Relaxed structures: Fm-3m Cu(100) on I4/mcm SrS2(112)

15 cells of Cu(100) on 2 of SrS2(112), with [01-3] along [11-1]; the film is strained by +2.1% and +1.9% in the plane and −3.0% along its normal. The learned potential PET-MAD placed the film on the substrate, for up to three pairs of terminations. DFT then relaxed up to 6 Å on each side of the interface, with the rest of the substrate held and the rest of the film rigid, and the same atoms of each slab alone.

The interface (Cu105S56Sr28), relaxed in r2SCAN+rVV10:
189
Lattice="5.7617 0 0 0 17.2615 0 0 0 44.8" pbc="T T F"
S 4.644 6.473 7.036
S 4.644 15.104 7.036
S 3.701 1.102 7.76
S 3.706 3.219 7.759
S 3.701 9.733 7.76
S 3.706 11.85 7.759
Sr 0.785 4.351 7.853
Sr 0.781 8.599 7.855
Sr 0.785 12.982 7.853
Sr 0.781 17.229 7.855
S 3.04 6.478 8.401
S 3.04 15.109 8.401
S 1.259 2.158 9.932
S 1.259 10.789 9.932
Sr 3.385 0.006 10.616
Sr 3.382 4.313 10.615
S 0.512 5.419 10.639
S 0.517 7.526 10.639
Sr 3.385 8.637 10.616
Sr 3.382 12.944 10.615
S 0.512 14.05 10.639
S 0.517 16.156 10.639
S 5.45 2.159 11.345
S 5.45 10.79 11.345
S 3.808 6.473 12.793
S 3.808 15.104 12.793
Sr 0.14 0 13.49
S 3.021 1.106 13.49
S 3.021 3.209 13.49
Sr 0.14 4.315 13.49
Sr 0.14 8.631 13.49
S 3.021 9.737 13.49
S 3.021 11.84 13.49
Sr 0.14 12.946 13.49
S 2.234 6.473 14.186
S 2.234 15.104 14.186
S 0.576 2.158 15.652
S 0.576 10.788 15.652
Sr 2.67 0 16.349
Sr 2.67 4.315 16.349
S 5.551 5.422 16.349
S 5.551 7.524 16.349
Sr 2.67 8.631 16.349
Sr 2.67 12.946 16.349
S 5.551 14.053 16.349
S 5.551 16.155 16.349
S 4.763 2.158 17.046
S 4.763 10.788 17.046
S 3.106 6.473 18.512
S 3.106 15.104 18.512
Sr 5.199 0 19.208
S 2.319 1.106 19.208
S 2.319 3.209 19.208
Sr 5.199 4.315 19.208
Sr 5.199 8.631 19.208
S 2.319 9.737 19.208
S 2.319 11.84 19.208
Sr 5.199 12.946 19.208
S 1.531 6.473 19.905
S 1.531 15.104 19.905
S 5.603 10.805 21.435
S 5.613 2.129 21.453
S 4.91 14.058 21.941
S 4.827 5.419 22.045
S 4.917 16.156 21.955
Sr 1.942 4.32 22.066
S 4.802 7.529 22.06
Sr 1.909 8.621 22.075
Sr 1.987 13.058 22.098
Sr 1.996 17.145 22.089
S 3.988 2.142 22.817
S 3.962 10.774 22.778
S 2.322 6.478 24.231
S 2.459 15.118 24.18
Sr 4.484 13.01 24.714
Sr 4.481 17.119 24.783
Sr 4.475 4.279 24.853
Sr 4.404 8.675 24.903
S 1.638 3.251 25.132
S 1.494 9.868 25.158
S 1.675 11.991 25.228
S 1.632 1.133 25.417
S 0.557 6.485 25.523
S 5.739 14.985 26.333
Cu 1.784 3.905 27.41
Cu 1.776 9.587 27.44
Cu 2.91 11.97 27.438
Cu 2.865 0.563 27.516
Cu 0.502 1.574 27.483
Cu 0.605 13.024 27.452
Cu 1.817 15.458 27.534
Cu 4.085 2.788 27.647
Cu 2.97 6.254 27.588
Cu 0.586 7.351 27.566
Cu 5.139 10.755 27.607
Cu 4.014 14.276 27.641
Cu 5.2 5.077 27.651
Cu 5.106 16.618 27.728
Cu 4.052 8.504 27.781
Cu 0.076 3.336 29.246
Cu 1.166 11.384 29.222
Cu 4.624 12.52 29.229
Cu 2.311 13.657 29.248
Cu 4.596 1.063 29.284
Cu 2.281 2.211 29.27
Cu 3.439 4.486 29.254
Cu 1.211 5.613 29.277
Cu 4.653 6.774 29.33
Cu 2.279 7.935 29.305
Cu 0.078 9.089 29.288
Cu 3.4 10.275 29.261
Cu 0.055 14.813 29.332
Cu 3.39 16.017 29.303
Cu 1.169 17.175 29.295
Cu 2.885 0.485 31.017
Cu 0.576 1.619 31.007
Cu 4.048 2.775 30.991
Cu 1.751 3.914 31.019
Cu 5.204 5.039 30.991
Cu 2.906 6.212 31.014
Cu 0.592 7.349 31.018
Cu 4.046 8.533 30.986
Cu 1.74 9.687 31.018
Cu 5.188 10.809 30.984
Cu 2.899 11.97 31.004
Cu 0.588 13.084 30.989
Cu 4.043 14.258 30.982
Cu 1.738 15.411 31.021
Cu 5.185 16.568 30.979
Cu 4.622 1.034 32.722
Cu 2.317 2.185 32.722
Cu 0.012 3.336 32.722
Cu 3.469 4.487 32.722
Cu 1.165 5.638 32.722
Cu 4.622 6.788 32.722
Cu 2.317 7.939 32.722
Cu 0.012 9.09 32.722
Cu 3.469 10.241 32.722
Cu 1.165 11.391 32.722
Cu 4.622 12.542 32.722
Cu 2.317 13.693 32.722
Cu 0.012 14.844 32.722
Cu 3.469 15.994 32.722
Cu 1.165 17.145 32.722
Cu 2.892 0.459 34.421
Cu 0.588 1.61 34.421
Cu 4.045 2.761 34.421
Cu 1.74 3.911 34.421
Cu 5.197 5.062 34.421
Cu 2.892 6.213 34.421
Cu 0.588 7.364 34.421
Cu 4.045 8.514 34.421
Cu 1.74 9.665 34.421
Cu 5.197 10.816 34.421
Cu 2.892 11.967 34.421
Cu 0.588 13.117 34.421
Cu 4.045 14.268 34.421
Cu 1.74 15.419 34.421
Cu 5.197 16.57 34.421
Cu 4.619 1.033 36.151
Cu 2.314 2.183 36.151
Cu 0.01 3.334 36.151
Cu 3.467 4.485 36.151
Cu 1.162 5.636 36.151
Cu 4.619 6.786 36.151
Cu 2.314 7.937 36.151
Cu 0.01 9.088 36.151
Cu 3.467 10.239 36.151
Cu 1.162 11.389 36.151
Cu 4.619 12.54 36.151
Cu 2.314 13.691 36.151
Cu 0.01 14.842 36.151
Cu 3.467 15.992 36.151
Cu 1.162 17.143 36.151
Cu 2.891 0.456 37.818
Cu 0.586 1.607 37.818
Cu 4.043 2.758 37.818
Cu 1.738 3.909 37.818
Cu 5.196 5.059 37.818
Cu 2.891 6.21 37.818
Cu 0.586 7.361 37.818
Cu 4.043 8.512 37.818
Cu 1.738 9.663 37.818
Cu 5.196 10.813 37.818
Cu 2.891 11.964 37.818
Cu 0.586 13.115 37.818
Cu 4.043 14.266 37.818
Cu 1.738 15.416 37.818
Cu 5.196 16.567 37.818

The strained slab of Fm-3m Cu(100) alone (Cu105), relaxed in r2SCAN+rVV10:
105
Lattice="5.7617 0 0 0 17.2615 0 0 0 24" pbc="T T F"
Cu 2.904 0.457 6.877
Cu 0.599 1.608 6.877
Cu 4.056 2.759 6.877
Cu 1.752 3.909 6.877
Cu 5.208 5.06 6.877
Cu 2.904 6.211 6.877
Cu 0.599 7.361 6.878
Cu 4.056 8.512 6.877
Cu 1.751 9.663 6.878
Cu 5.208 10.814 6.877
Cu 2.904 11.964 6.878
Cu 0.6 13.116 6.878
Cu 4.056 14.265 6.877
Cu 1.752 15.416 6.878
Cu 5.209 16.567 6.877
Cu 4.632 1.032 8.55
Cu 2.328 2.183 8.55
Cu 0.023 3.334 8.55
Cu 3.479 4.485 8.55
Cu 1.176 5.635 8.55
Cu 4.632 6.786 8.55
Cu 2.328 7.937 8.55
Cu 0.023 9.088 8.55
Cu 3.48 10.239 8.55
Cu 1.175 11.389 8.55
Cu 4.633 12.54 8.551
Cu 2.328 13.691 8.551
Cu 0.023 14.842 8.55
Cu 3.48 15.992 8.55
Cu 1.175 17.143 8.55
Cu 2.904 0.458 10.279
Cu 0.599 1.608 10.279
Cu 4.056 2.759 10.279
Cu 1.752 3.909 10.28
Cu 5.209 5.061 10.279
Cu 2.904 6.211 10.28
Cu 0.6 7.362 10.279
Cu 4.056 8.513 10.28
Cu 1.752 9.663 10.279
Cu 5.209 10.814 10.28
Cu 2.904 11.965 10.28
Cu 0.6 13.116 10.28
Cu 4.056 14.267 10.28
Cu 1.752 15.418 10.279
Cu 5.209 16.568 10.279
Cu 4.633 1.033 12.001
Cu 2.328 2.184 12.001
Cu 0.024 3.334 12.001
Cu 3.481 4.485 12.001
Cu 1.176 5.636 12.001
Cu 4.633 6.787 12.001
Cu 2.328 7.937 12.001
Cu 0.024 9.088 12.001
Cu 3.481 10.239 12.001
Cu 1.176 11.39 12.001
Cu 4.633 12.54 12.001
Cu 2.328 13.691 12.001
Cu 0.024 14.842 12.001
Cu 3.481 15.993 12.001
Cu 1.176 17.144 12.001
Cu 2.904 0.458 13.699
Cu 0.599 1.608 13.699
Cu 4.056 2.759 13.699
Cu 1.752 3.91 13.699
Cu 5.208 5.061 13.699
Cu 2.904 6.211 13.699
Cu 0.599 7.362 13.699
Cu 4.056 8.513 13.699
Cu 1.752 9.664 13.699
Cu 5.208 10.814 13.699
Cu 2.904 11.965 13.699
Cu 0.599 13.116 13.699
Cu 4.056 14.267 13.699
Cu 1.752 15.417 13.699
Cu 5.208 16.568 13.699
Cu 4.63 1.031 15.43
Cu 2.326 2.182 15.43
Cu 0.021 3.333 15.43
Cu 3.478 4.483 15.43
Cu 1.173 5.634 15.43
Cu 4.63 6.785 15.43
Cu 2.326 7.936 15.43
Cu 0.021 9.086 15.43
Cu 3.478 10.237 15.43
Cu 1.173 11.388 15.43
Cu 4.63 12.539 15.43
Cu 2.326 13.689 15.43
Cu 0.021 14.84 15.43
Cu 3.478 15.991 15.43
Cu 1.173 17.142 15.43
Cu 2.902 0.455 17.096
Cu 0.598 1.606 17.096
Cu 4.054 2.756 17.096
Cu 1.75 3.907 17.096
Cu 5.207 5.058 17.096
Cu 2.902 6.209 17.096
Cu 0.598 7.359 17.096
Cu 4.054 8.51 17.096
Cu 1.75 9.661 17.096
Cu 5.207 10.812 17.096
Cu 2.902 11.963 17.096
Cu 0.598 13.113 17.096
Cu 4.054 14.264 17.096
Cu 1.75 15.415 17.096
Cu 5.207 16.566 17.096
